Relaxed crystal structures

Y3TiN4 (Cmmm), relaxed in r2SCAN:
{"group": "Cmmm", "cell": {"a": 6.699, "b": 9.412, "c": 3.342}, "sites": [["Y", "2a", 0, 0, 0], ["Y", "4f", 0.25, 0.25, 0.5], ["Ti", "2b", 0.5, 0, 0], ["N", "4h", 0.2691, 0, 0.5], ["N", "4i", 0, 0.2637, 0]]}
